Relaxed surfaces of Ca (Im-3m)

Miller indices refer to the conventional cell with roughly a = 4.5 Å. A slab's termination, or an adsorbate's site, needn't be the most stable one. Unless it was free, the lattice is the bulk crystal's, which may come from another functional.

A (110) slab (Ca5), relaxed in r2SCAN+rVV10:
5
Lattice="3.8182 0 0 -1.2727 3.5999 0 0 0 27.4903" pbc="T T F"
Ca 0 0 7.642
Ca 1.273 1.8 10.646
Ca 0 0 13.745
Ca 1.273 1.8 16.844
Ca 0 0 19.849

A (310) slab (Ca22), relaxed in r2SCAN+rVV10:
22
Lattice="4.4089 0 0 0 13.9422 0 0 0 30.3564" pbc="T T F"
Ca 0 0.442 7.788
Ca 2.204 11.297 8.843
Ca 0 4.241 9.037
Ca 0 8.215 10.06
Ca 2.204 1.514 10.584
Ca 0 12.524 11.568
Ca 2.204 5.618 11.891
Ca 2.204 9.681 12.828
Ca 0 2.861 13.283
Ca 2.204 13.837 14.356
Ca 0 7.098 14.645
Ca 0 11.027 15.711
Ca 2.204 4.288 16
Ca 0 1.322 17.074
Ca 2.204 8.444 17.528
Ca 2.204 12.507 18.466
Ca 0 5.601 18.788
Ca 2.204 2.668 19.773
Ca 0 9.91 20.296
Ca 0 13.884 21.32
Ca 2.204 6.828 21.513
Ca 0 3.741 22.568

A (310) slab (Ca30), relaxed in r2SCAN+rVV10:
30
Lattice="4.4089 0 0 0 13.9422 0 0 0 35.9333" pbc="T T F"
Ca 0 0.42 7.786
Ca 2.204 11.305 8.905
Ca 0 4.228 9.008
Ca 0 8.194 10.051
Ca 2.204 1.505 10.577
Ca 0 12.546 11.64
Ca 2.204 5.588 11.857
Ca 2.204 9.663 12.831
Ca 0 2.851 13.276
Ca 2.204 13.889 14.429
Ca 0 7.053 14.601
Ca 0 11.051 15.699
Ca 2.204 4.257 15.995
Ca 0 1.353 17.179
Ca 2.204 8.434 17.425
Ca 2.204 12.479 18.508
Ca 0 5.618 18.755
Ca 2.204 2.715 19.939
Ca 0 9.862 20.235
Ca 0 13.86 21.333
Ca 2.204 7.024 21.505
Ca 0 4.12 22.657
Ca 2.204 11.25 23.102
Ca 2.204 1.383 24.076
Ca 0 8.367 24.293
Ca 2.204 5.466 25.356
Ca 0 12.719 25.882
Ca 0 2.743 26.925
Ca 2.204 9.608 27.029
Ca 0 6.551 28.147

A (211) slab (Ca18), relaxed in r2SCAN+rVV10 with the first 8 atoms held:
18
Lattice="3.8182 0 0 0 12.4703 0 0 0 31.2194" pbc="T T F"
Ca 0 3.118 12.91
Ca 0 9.353 12.91
Ca 1.273 0 14.71
Ca 1.273 6.235 14.71
Ca 2.545 3.118 16.51
Ca 2.545 9.353 16.51
Ca 0 0 18.31
Ca 0 6.235 18.31
Ca 3.665 0 7.817
Ca 1.374 3.152 9.405
Ca 1.37 9.314 9.393
Ca 2.889 6.235 11.151
Ca 2.39 12.467 11.179
Ca 1.428 9.356 20.041
Ca 0.93 3.117 20.069
Ca 2.448 0.039 21.826
Ca 2.444 6.2 21.814
Ca 0.154 9.352 23.403

A (510) slab (Ca18), relaxed in r2SCAN+rVV10:
18
Lattice="4.4089 0 0 -2.2045 11.2406 0 0 0 29.7192" pbc="T T F"
Ca 0 0.319 7.754
Ca 0 4.322 8.382
Ca 0 8.453 8.95
Ca 2.204 1.887 10.353
Ca 2.204 6.043 11.027
Ca 2.204 10.226 11.559
Ca 0 3.575 12.898
Ca 0 7.811 13.554
Ca 2.204 0.707 14.249
Ca 2.204 5.346 15.47
Ca 2.204 9.482 16.165
Ca 0 2.477 16.822
Ca 0 7.067 18.16
Ca 2.204 0.009 18.692
Ca 2.204 4.165 19.366
Ca 2.204 8.841 20.769
Ca 0 1.731 21.337
Ca 0 5.734 21.965

A (510) slab (Ca24), relaxed in r2SCAN+rVV10:
24
Lattice="4.4089 0 0 -2.2045 11.2406 0 0 0 34.9071" pbc="T T F"
Ca 0 0.318 7.742
Ca 0 4.329 8.39
Ca 0 8.464 8.963
Ca 2.204 1.875 10.34
Ca 2.204 6.05 11.034
Ca 2.204 10.237 11.584
Ca 0 3.555 12.865
Ca 0 7.813 13.576
Ca 2.204 0.738 14.28
Ca 2.204 5.289 15.415
Ca 2.204 9.505 16.178
Ca 0 2.514 16.886
Ca 0 6.998 18.021
Ca 2.204 0.007 18.729
Ca 2.204 4.222 19.492
Ca 2.204 8.773 20.628
Ca 0 1.698 21.331
Ca 0 5.956 22.042
Ca 0 10.515 23.323
Ca 2.204 3.461 23.873
Ca 2.204 7.637 24.567
Ca 0 1.047 25.944
Ca 0 5.183 26.517
Ca 0 9.193 27.165

A (431) slab (Ca18), relaxed in r2SCAN+rVV10 with the first 8 atoms held:
18
Lattice="3.8182 0 0 1.2727 12.9795 0 0 0 29.7192" pbc="T T F"
Ca 1.273 8.487 11.833
Ca 2.545 4.992 12.698
Ca 3.818 1.498 13.563
Ca 2.545 10.983 14.427
Ca 3.818 7.488 15.292
Ca 1.273 3.994 16.157
Ca 2.545 0.499 17.021
Ca 1.273 9.984 17.886
Ca 3.676 0.008 7.759
Ca 2.561 9.498 8.473
Ca 3.903 5.96 9.318
Ca 1.549 2.488 10.158
Ca 3.738 11.947 11.023
Ca 2.625 6.523 18.696
Ca 3.542 3.003 19.562
Ca 2.461 12.511 20.401
Ca 3.803 8.973 21.246
Ca 1.415 5.483 21.96

A (431) slab (Ca36), relaxed in r2SCAN+rVV10 with the first 18 atoms held:
36
Lattice="3.8182 0 0 -1.2727 25.9589 0 0 0 30.5838" pbc="T T F"
Ca 1.273 8.487 11.833
Ca 2.545 21.466 11.833
Ca 2.545 4.992 12.698
Ca 0 17.972 12.698
Ca 0 1.498 13.563
Ca 1.273 14.477 13.563
Ca 2.545 10.983 14.427
Ca 0 23.962 14.427
Ca 0 7.488 15.292
Ca 1.273 20.468 15.292
Ca 1.273 3.994 16.157
Ca 2.545 16.973 16.157
Ca 2.545 0.499 17.021
Ca 0 13.479 17.021
Ca 1.273 9.984 17.886
Ca 2.545 22.964 17.886
Ca 2.545 6.49 18.751
Ca 0 19.469 18.751
Ca 3.635 0.046 7.755
Ca -0.031 22.514 8.47
Ca 2.458 9.51 8.574
Ca 0.056 5.996 9.305
Ca 1.294 18.985 9.353
Ca 1.512 2.509 10.157
Ca 2.633 15.446 10.185
Ca 0.285 11.98 11.006
Ca 1.189 24.939 11.024
Ca 0.084 3.016 19.56
Ca 0.987 15.976 19.577
Ca 2.458 12.51 20.399
Ca -0.24 25.446 20.427
Ca -0.021 8.971 21.231
Ca 1.217 21.96 21.279
Ca 2.633 18.446 22.01
Ca 1.304 5.442 22.114
Ca 2.729 1.951 22.828

A (210) slab (Ca32), relaxed in r2SCAN+rVV10:
32
Lattice="4.4089 0 0 0 19.7172 0 0 0 30.7938" pbc="T T F"
Ca 0 0.456 7.738
Ca 2.204 17.036 8.459
Ca 2.204 7.118 8.766
Ca 0 3.977 9.548
Ca 0 13.935 9.476
Ca 2.204 10.759 10.315
Ca 2.204 1.019 10.697
Ca 0 17.72 11.374
Ca 0 7.907 11.691
Ca 2.204 14.785 12.362
Ca 2.204 4.935 12.507
Ca 0 11.808 13.235
Ca 0 2.013 13.571
Ca 2.204 18.679 14.314
Ca 2.204 8.96 14.571
Ca 0 15.725 15.322
Ca 0 5.964 15.472
Ca 2.204 12.729 16.223
Ca 2.204 3.01 16.479
Ca 0 19.676 17.222
Ca 0 9.881 17.559
Ca 2.204 16.754 18.287
Ca 2.204 6.904 18.431
Ca 0 13.782 19.103
Ca 0 3.969 19.42
Ca 2.204 0.953 20.097
Ca 2.204 10.93 20.479
Ca 0 17.712 21.246
Ca 0 7.754 21.318
Ca 2.204 14.571 22.027
Ca 2.204 4.653 22.335
Ca 0 1.515 23.056

A (321) slab (Ca13), relaxed in r2SCAN+rVV10 with the first 5 atoms held:
13
Lattice="3.8182 0 0 -1.2727 9.5243 0 0 0 29.16" pbc="T T F"
Ca 2.545 5.442 12.223
Ca 0 2.041 13.402
Ca 0 8.164 14.58
Ca 1.273 4.762 15.758
Ca 2.545 1.361 16.937
Ca 2.455 9.496 7.781
Ca 0.091 6.074 8.762
Ca 1.584 2.704 9.913
Ca 1.162 8.796 11.099
Ca 2.656 7.531 18.061
Ca -0.311 4.099 19.246
Ca 1.182 0.729 20.398
Ca 1.364 6.831 21.379

A (321) slab (Ca26), relaxed in r2SCAN+rVV10 with the first 12 atoms held:
26
Lattice="3.8182 0 0 1.2727 19.0487 0 0 0 30.3383" pbc="T T F"
Ca 2.545 5.442 12.223
Ca 1.273 14.967 12.223
Ca 3.818 2.041 13.402
Ca 2.545 11.565 13.402
Ca 3.818 8.164 14.58
Ca 2.545 17.688 14.58
Ca 1.273 4.762 15.758
Ca 3.818 14.286 15.758
Ca 2.545 1.361 16.937
Ca 1.273 10.885 16.937
Ca 2.545 7.483 18.115
Ca 1.273 17.008 18.115
Ca 3.667 0.016 7.766
Ca 2.571 15.664 8.796
Ca 3.788 6.103 8.87
Ca 1.521 2.734 9.91
Ca 3.918 12.218 9.952
Ca 1.578 8.833 11.066
Ca 3.727 18.35 11.107
Ca 3.909 4.1 19.232
Ca 2.24 13.617 19.272
Ca 1.025 0.667 20.429
Ca 3.718 10.233 20.386
Ca 1.247 6.787 21.542
Ca 3.848 16.347 21.468
Ca 2.697 3.385 22.573

A (210) slab (Ca16), relaxed in r2SCAN+rVV10:
16
Lattice="4.4089 0 0 0 9.8586 0 0 0 29.8079" pbc="T T F"
Ca 0 0.362 7.677
Ca 2.204 7.118 8.579
Ca 0 3.923 9.425
Ca 2.204 0.979 10.619
Ca 0 7.885 11.496
Ca 2.204 4.915 12.376
Ca 0 1.999 13.46
Ca 2.204 8.892 14.449
Ca 0 5.896 15.359
Ca 2.204 2.93 16.348
Ca 0 0.014 17.432
Ca 2.204 6.903 18.312
Ca 0 3.95 19.189
Ca 2.204 1.006 20.383
Ca 0 7.669 21.228
Ca 2.204 4.567 22.131

A (211) slab (Ca9), relaxed in r2SCAN+rVV10:
9
Lattice="3.8182 0 0 0 6.2351 0 0 0 29.4194" pbc="T T F"
Ca 0.034 0 7.784
Ca 1.662 3.118 9.342
Ca 2.5 0 11.187
Ca 0.063 3.118 12.891
Ca 1.273 0 14.71
Ca 2.483 3.118 16.528
Ca 0.045 0 18.232
Ca 0.883 3.118 20.077
Ca 2.511 0 21.636

A (310) slab (Ca11), relaxed in r2SCAN+rVV10:
11
Lattice="4.4089 0 0 -2.2045 6.9711 0 0 0 28.9622" pbc="T T F"
Ca 0 0.238 7.725
Ca 0 4.116 8.837
Ca 2.204 1.41 10.485
Ca 2.204 5.528 11.639
Ca 0 2.813 13.135
Ca 2.204 0 14.481
Ca 2.204 4.158 15.827
Ca 0 1.443 17.323
Ca 0 5.561 18.478
Ca 2.204 2.856 20.125
Ca 2.204 6.733 21.237
